Relaxed point defects in Ti4InN3 (P63/mmc)

Each is one defect in a periodic cell, named by the atoms that it adds and removes. Nearby atoms may have rearranged, and its site needn't be the most stable one. Unless it was free, the lattice is the bulk crystal's, which may come from another functional.

One interstitial H atom (HIn8N24Ti32), relaxed in r2SCAN with the lattice free:
65
Lattice="3.0199 5.2306 0 3.0199 -5.2306 0 0 0 -24.0185" pbc="T T T"
N 3.022 -0.01 -23.997
N 1.512 2.606 -23.997
N 4.532 2.605 -24.002
N 3.021 5.22 -23.997
Ti 4.532 -0.882 -22.757
Ti 3.022 -3.497 -22.746
Ti 1.512 -0.881 -22.746
Ti 3.021 1.733 -22.746
N 3.023 -1.753 -21.541
N 1.512 0.862 -21.543
N 4.532 0.86 -21.541
N 3.02 3.478 -21.541
Ti 3.022 -0.01 -20.431
Ti 1.512 2.605 -20.431
Ti 4.532 2.605 -20.432
Ti 3.022 5.221 -20.431
In 3.022 -3.497 -18.018
In 1.512 -0.882 -18.018
In 4.532 -0.882 -18.019
In 3.022 1.734 -18.018
Ti 3.022 -0.01 -15.606
Ti 1.512 2.606 -15.606
Ti 4.532 2.605 -15.606
Ti 3.021 5.22 -15.606
N 3.022 -1.753 -14.494
N 1.512 0.862 -14.494
N 4.532 0.861 -14.494
N 3.021 3.477 -14.494
Ti 3.022 -3.497 -13.286
Ti 1.512 -0.881 -13.286
Ti 4.532 -0.882 -13.285
Ti 3.021 1.733 -13.286
N 3.021 -0.01 -12.038
N 1.512 2.605 -12.038
N 4.532 2.605 -12.038
N 3.022 5.221 -12.038
Ti 3.02 -1.754 -10.794
Ti 1.512 0.862 -10.792
Ti 4.532 0.864 -10.794
Ti 3.023 3.476 -10.794
N 3.022 -3.497 -9.584
N 1.512 -0.882 -9.584
N 4.532 -0.882 -9.6
N 3.022 1.734 -9.584
Ti 4.532 -2.61 -8.472
Ti 3.035 -0.018 -8.472
Ti 6.028 -0.018 -8.472
Ti 4.532 2.605 -8.459
In 1.512 0.862 -6.221
In 3.02 -1.755 -6.005
In 4.532 0.864 -6.005
In 3.024 3.476 -6.005
H 1.512 0.862 -4.236
Ti 3.026 -0.012 -3.559
Ti 1.512 2.61 -3.559
Ti 4.532 2.605 -3.56
Ti 3.018 5.218 -3.559
N 3.017 -3.494 -2.423
N 1.512 -0.887 -2.423
N 4.532 -0.882 -2.404
N 3.026 1.736 -2.423
Ti 3.019 -1.755 -1.228
Ti 1.512 0.862 -1.208
Ti 4.532 0.865 -1.228
Ti 3.024 3.476 -1.228
